Relaxed structures from a DFT study of MoCl5 adsorbed on bare RuAl(110)

They can include metastable forms and reference structures, such as a clean host or a free molecule. Learned potentials proposed many of the starting structures, and made any amorphous part.

A slab (Al32Cl5MoRu32, net moment 2.3 μB), relaxed in r2SCAN+rVV10 with the first 32 atoms held:
70
Lattice="11.9071 0 0 -5.9535 8.4196 0 0 0 27" pbc="T T F"
Al 1.488 0 5
Al 4.465 0 5
Al 7.442 0 5
Al 10.419 0 5
Ru 0 2.105 5
Ru 2.977 2.105 5
Ru 5.954 2.105 5
Ru 8.93 2.105 5
Al -1.488 4.21 5
Al 1.488 4.21 5
Al 4.465 4.21 5
Al 7.442 4.21 5
Ru -2.977 6.315 5
Ru 0 6.315 5
Ru 2.977 6.315 5
Ru 5.954 6.315 5
Ru 0 0 7.105
Ru 2.977 0 7.105
Ru 5.954 0 7.105
Ru 8.93 0 7.105
Al -1.488 2.105 7.105
Al 1.488 2.105 7.105
Al 4.465 2.105 7.105
Al 7.442 2.105 7.105
Ru -2.977 4.21 7.105
Ru 0 4.21 7.105
Ru 2.977 4.21 7.105
Ru 5.954 4.21 7.105
Al -4.465 6.315 7.105
Al -1.488 6.315 7.105
Al 1.488 6.315 7.105
Al 4.465 6.315 7.105
Al 1.413 4.209 9.113
Al 7.455 0.012 9.205
Al 10.418 0.008 9.186
Ru -0.012 2.099 9.184
Ru 2.991 2.1 9.238
Ru 5.962 2.108 9.2
Ru 8.937 2.106 9.208
Al -1.482 4.21 9.213
Al 4.524 4.211 9.193
Al 7.44 4.212 9.208
Ru -2.969 6.315 9.206
Ru -0.01 6.322 9.181
Ru 2.989 6.319 9.238
Ru 5.962 6.312 9.203
Al -4.451 8.41 9.205
Al -1.487 8.411 9.182
Al 1.463 2.007 11.223
Ru 2.901 4.211 11.159
Al 1.456 6.41 11.22
Ru 8.991 0.037 11.327
Ru 11.88 0.011 11.269
Al 4.508 2.138 11.28
Al 7.461 2.08 11.281
Al -1.458 2.175 11.298
Ru 8.927 4.212 11.27
Al -1.452 6.239 11.291
Al -4.443 6.346 11.281
Al 4.508 6.293 11.284
Ru -2.901 8.383 11.325
Ru -0.032 8.412 11.272
Ru 0.155 4.206 11.393
Ru 5.981 4.213 11.442
Mo 3.596 4.215 13.383
Cl 3.665 1.624 13.495
Cl 3.684 6.796 13.503
Cl 1.062 4.244 13.619
Cl 5.975 4.194 13.811
Cl 3.35 4.201 15.73

A slab (Al32Cl5MoRu32, net moment 1.7 μB), relaxed in r2SCAN+rVV10 with the first 32 atoms held:
70
Lattice="11.9071 0 0 -5.9535 8.4196 0 0 0 27" pbc="T T F"
Al 1.488 0 5
Al 4.465 0 5
Al 7.442 0 5
Al 10.419 0 5
Ru 0 2.105 5
Ru 2.977 2.105 5
Ru 5.954 2.105 5
Ru 8.93 2.105 5
Al -1.488 4.21 5
Al 1.488 4.21 5
Al 4.465 4.21 5
Al 7.442 4.21 5
Ru -2.977 6.315 5
Ru 0 6.315 5
Ru 2.977 6.315 5
Ru 5.954 6.315 5
Ru 0 0 7.105
Ru 2.977 0 7.105
Ru 5.954 0 7.105
Ru 8.93 0 7.105
Al -1.488 2.105 7.105
Al 1.488 2.105 7.105
Al 4.465 2.105 7.105
Al 7.442 2.105 7.105
Ru -2.977 4.21 7.105
Ru 0 4.21 7.105
Ru 2.977 4.21 7.105
Ru 5.954 4.21 7.105
Al -4.465 6.315 7.105
Al -1.488 6.315 7.105
Al 1.488 6.315 7.105
Al 4.465 6.315 7.105
Al 1.481 0.009 9.185
Al 10.423 0.017 9.205
Ru 0.011 2.118 9.181
Ru 2.971 2.101 9.186
Ru 5.947 2.106 9.235
Ru 8.93 2.091 9.185
Al -1.507 4.22 9.209
Al 1.505 4.215 9.196
Al 4.412 4.205 9.181
Al 7.499 4.213 9.16
Ru -2.984 6.32 9.205
Ru 0.001 6.31 9.212
Ru 2.982 6.319 9.204
Ru 5.949 6.321 9.232
Al -1.483 8.402 9.19
Al 1.482 8.406 9.204
Al 7.496 2.022 11.233
Al 4.414 2.051 11.231
Al -1.473 2.183 11.212
Ru 8.986 0.002 11.327
Ru -0.026 0.062 11.33
Al 1.485 2.084 11.275
Ru 0.038 4.207 11.265
Ru 5.979 4.17 11.312
Al 4.455 6.231 11.266
Al -4.479 6.339 11.305
Al -1.507 6.262 11.293
Al 1.501 6.313 11.281
Ru -2.993 8.385 11.263
Ru -0.02 8.38 11.335
Ru 2.98 4.167 11.426
Ru 8.875 4.215 11.367
Cl 4.471 7.639 13.175
Cl 5.347 1.278 13.548
Mo 5.863 3.694 13.464
Cl 8.261 3.076 13.58
Cl 3.482 4.154 13.818
Cl 6.426 5.475 14.812

A slab (Al32Cl5MoRu32, net moment 1 μB), relaxed in rev-vdW-DF2 with the first 32 atoms held:
70
Lattice="11.9714 0 0 -5.9857 8.465 0 0 0 27.1458" pbc="T T F"
Al 1.496 0 5.027
Al 4.489 0 5.027
Al 7.482 0 5.027
Al 10.475 0 5.027
Ru 0 2.116 5.027
Ru 2.993 2.116 5.027
Ru 5.986 2.116 5.027
Ru 8.978 2.116 5.027
Al -1.496 4.233 5.027
Al 1.496 4.233 5.027
Al 4.489 4.233 5.027
Al 7.482 4.233 5.027
Ru -2.993 6.349 5.027
Ru 0 6.349 5.027
Ru 2.993 6.349 5.027
Ru 5.986 6.349 5.027
Ru 0 0 7.143
Ru 2.993 0 7.143
Ru 5.986 0 7.143
Ru 8.978 0 7.143
Al -1.496 2.116 7.143
Al 1.496 2.116 7.143
Al 4.489 2.116 7.143
Al 7.482 2.116 7.143
Ru -2.993 4.233 7.143
Ru 0 4.233 7.143
Ru 2.993 4.233 7.143
Ru 5.986 4.233 7.143
Al -4.489 6.349 7.143
Al -1.496 6.349 7.143
Al 1.496 6.349 7.143
Al 4.489 6.349 7.143
Ru -0.043 2.117 9.201
Ru 3.036 2.115 9.201
Ru 6 2.115 9.217
Ru 8.965 2.116 9.217
Al 7.481 4.246 9.224
Al 1.498 8.451 9.224
Al -1.495 4.24 9.268
Al 1.496 4.234 9.273
Al 4.487 4.24 9.268
Ru -0.001 6.331 9.261
Ru 2.994 6.329 9.261
Ru -2.992 6.366 9.261
Ru 5.985 6.367 9.261
Al -4.489 8.463 9.274
Al -1.498 8.456 9.268
Al 4.491 8.456 9.268
Al 1.496 2.115 11.052
Al 4.576 2.111 11.303
Al 10.388 2.12 11.303
Ru 6.032 4.251 11.32
Ru 8.928 4.254 11.319
Ru 0.05 8.441 11.319
Ru 2.948 8.444 11.321
Al 7.482 2.115 11.36
Al -1.497 6.348 11.366
Al 1.501 6.261 11.357
Al 4.489 6.347 11.366
Al -4.494 6.435 11.356
Ru -0.036 0.077 11.497
Ru 3.026 0.075 11.5
Ru -0.033 4.155 11.5
Ru 3.028 4.153 11.497
Mo 1.495 2.116 13.613
Cl -0.229 0.411 13.837
Cl 3.178 0.368 13.847
Cl 3.219 3.822 13.838
Cl -0.188 3.864 13.847
Cl 1.495 2.116 15.977

A slab (Al32Cl5MoRu32, net moment 1.2 μB), relaxed in vdW-DF2 with the first 32 atoms held:
70
Lattice="12.2309 0 0 -6.1155 8.6486 0 0 0 27.7344" pbc="T T F"
Al 1.528 0 5.136
Al 4.586 0 5.136
Al 7.644 0 5.136
Al 10.702 0 5.136
Ru 0 2.162 5.136
Ru 3.058 2.162 5.136
Ru 6.116 2.162 5.136
Ru 9.173 2.162 5.136
Al -1.529 4.324 5.136
Al 1.529 4.324 5.136
Al 4.586 4.324 5.136
Al 7.644 4.324 5.136
Ru -3.058 6.487 5.136
Ru 0 6.487 5.136
Ru 3.058 6.487 5.136
Ru 6.116 6.487 5.136
Ru 0 0 7.298
Ru 3.058 0 7.298
Ru 6.116 0 7.298
Ru 9.173 0 7.298
Al -1.528 2.162 7.298
Al 1.529 2.162 7.298
Al 4.586 2.162 7.298
Al 7.644 2.162 7.298
Ru -3.058 4.324 7.298
Ru 0 4.324 7.298
Ru 3.058 4.324 7.298
Ru 6.116 4.324 7.298
Al -4.586 6.487 7.298
Al -1.528 6.487 7.298
Al 1.529 6.487 7.298
Al 4.586 6.487 7.298
Ru -0.03 2.163 9.415
Ru 3.088 2.162 9.415
Ru 6.13 2.162 9.41
Ru 9.159 2.163 9.41
Al 7.643 4.339 9.419
Al 1.53 8.634 9.419
Al 1.53 0.004 9.488
Al -1.525 4.331 9.463
Al 1.528 4.322 9.489
Al 4.582 4.331 9.462
Ru -3.057 6.509 9.456
Ru 0 6.464 9.456
Ru 3.058 6.463 9.454
Ru 6.115 6.51 9.454
Al -1.533 8.643 9.462
Al 4.591 8.643 9.462
Al 1.529 2.162 11.35
Al 4.679 2.158 11.526
Al 10.61 2.164 11.526
Al 7.644 2.161 11.599
Ru 6.16 4.344 11.56
Ru 9.125 4.346 11.561
Al 1.533 6.402 11.591
Al -1.528 6.485 11.594
Al 4.586 6.485 11.593
Al -4.591 6.57 11.592
Ru 0.048 8.625 11.561
Ru 3.013 8.628 11.559
Ru 3.107 0.058 11.75
Ru 12.181 0.06 11.746
Ru 3.108 4.264 11.747
Ru -0.049 4.265 11.75
Mo 1.529 2.16 14.053
Cl 3.27 0.349 14.206
Cl -0.235 0.376 14.198
Cl 3.293 3.945 14.198
Cl -0.212 3.972 14.206
Cl 1.529 2.159 16.445

A slab (Al32Cl5MoRu32, net moment 1 μB), relaxed in rev-vdW-DF2 with the first 32 atoms held:
70
Lattice="11.9714 0 0 -5.9857 8.465 0 0 0 27.1458" pbc="T T F"
Al 1.496 0 5.027
Al 4.489 0 5.027
Al 7.482 0 5.027
Al 10.475 0 5.027
Ru 0 2.116 5.027
Ru 2.993 2.116 5.027
Ru 5.986 2.116 5.027
Ru 8.978 2.116 5.027
Al -1.496 4.233 5.027
Al 1.496 4.233 5.027
Al 4.489 4.233 5.027
Al 7.482 4.233 5.027
Ru -2.993 6.349 5.027
Ru 0 6.349 5.027
Ru 2.993 6.349 5.027
Ru 5.986 6.349 5.027
Ru 0 0 7.143
Ru 2.993 0 7.143
Ru 5.986 0 7.143
Ru 8.978 0 7.143
Al -1.496 2.116 7.143
Al 1.496 2.116 7.143
Al 4.489 2.116 7.143
Al 7.482 2.116 7.143
Ru -2.993 4.233 7.143
Ru 0 4.233 7.143
Ru 2.993 4.233 7.143
Ru 5.986 4.233 7.143
Al -4.489 6.349 7.143
Al -1.496 6.349 7.143
Al 1.496 6.349 7.143
Al 4.489 6.349 7.143
Al 1.385 0.005 9.156
Al 4.588 0.003 9.2
Ru -0.016 2.132 9.228
Ru 6.003 2.125 9.243
Al -1.514 4.227 9.235
Al 1.503 4.243 9.246
Al 4.501 4.243 9.246
Ru 0.013 6.344 9.24
Ru 5.969 6.341 9.227
Al 10.489 0.002 9.265
Ru 2.999 2.116 9.296
Ru 8.979 2.116 9.262
Al 7.501 4.238 9.278
Ru 2.995 6.349 9.256
Ru -2.974 6.358 9.293
Al 1.491 8.455 9.26
Ru 2.968 0.031 11.139
Al 7.495 1.988 11.315
Al 1.458 2.209 11.311
Al 4.551 2.177 11.343
Ru -0.051 4.223 11.312
Al -1.459 6.336 11.349
Al 7.452 6.346 11.265
Ru 3.015 8.401 11.325
Al 10.487 2.05 11.368
Ru 3.027 4.29 11.35
Ru 6.021 4.273 11.379
Al 1.472 6.326 11.379
Al 4.56 6.37 11.394
Ru 0.111 0.018 11.451
Ru -2.965 4.22 11.464
Ru -0.034 8.452 11.487
Cl 7.416 3.382 13.234
Mo 3.428 0.084 13.323
Cl 3.439 2.538 13.681
Cl -2.412 6.098 13.7
Cl 1.037 0.034 13.841
Cl 5.779 0.122 13.906

A slab (Al32Cl5MoRu32, net moment 1 μB), relaxed in vdW-DF2 with the first 32 atoms held:
70
Lattice="12.2309 0 0 -6.1155 8.6486 0 0 0 27.7344" pbc="T T F"
Al 1.528 0 5.136
Al 4.586 0 5.136
Al 7.644 0 5.136
Al 10.702 0 5.136
Ru 0 2.162 5.136
Ru 3.058 2.162 5.136
Ru 6.116 2.162 5.136
Ru 9.173 2.162 5.136
Al -1.529 4.324 5.136
Al 1.529 4.324 5.136
Al 4.586 4.324 5.136
Al 7.644 4.324 5.136
Ru -3.058 6.487 5.136
Ru 0 6.487 5.136
Ru 3.058 6.487 5.136
Ru 6.116 6.487 5.136
Ru 0 0 7.298
Ru 3.058 0 7.298
Ru 6.116 0 7.298
Ru 9.173 0 7.298
Al -1.528 2.162 7.298
Al 1.529 2.162 7.298
Al 4.586 2.162 7.298
Al 7.644 2.162 7.298
Ru -3.058 4.324 7.298
Ru 0 4.324 7.298
Ru 3.058 4.324 7.298
Ru 6.116 4.324 7.298
Al -4.586 6.487 7.298
Al -1.528 6.487 7.298
Al 1.529 6.487 7.298
Al 4.586 6.487 7.298
Al 1.479 0.006 9.435
Al 4.633 0.004 9.423
Al 10.725 0.005 9.437
Ru -0.007 2.164 9.421
Ru 6.135 2.164 9.443
Al -1.543 4.321 9.427
Al 1.532 4.34 9.434
Ru -3.05 6.5 9.448
Ru 0.001 6.489 9.435
Ru 6.111 6.498 9.435
Ru 3.059 2.161 9.466
Ru 9.162 2.158 9.454
Al 4.598 4.343 9.456
Al 7.645 4.337 9.458
Ru 3.056 6.489 9.452
Al 1.507 8.635 9.455
Al 1.49 2.221 11.523
Al 4.622 2.241 11.521
Ru -0.026 4.332 11.55
Al -4.598 6.523 11.532
Ru 3.103 8.581 11.542
Al 7.648 1.98 11.604
Al 10.698 2.153 11.579
Ru -3.068 4.347 11.622
Ru 3.042 4.362 11.61
Ru 6.168 4.365 11.618
Al -1.545 6.438 11.57
Al 1.494 6.499 11.623
Al 4.646 6.454 11.622
Ru 0.012 0.025 11.709
Ru 3.065 0.023 11.722
Ru -0.075 8.619 11.693
Cl 7.658 3.383 13.567
Mo 3.027 0.331 13.959
Cl 0.502 0.328 14.214
Cl 5.551 0.341 14.19
Cl 3.014 2.785 14.304
Cl -3.085 6.879 15.061
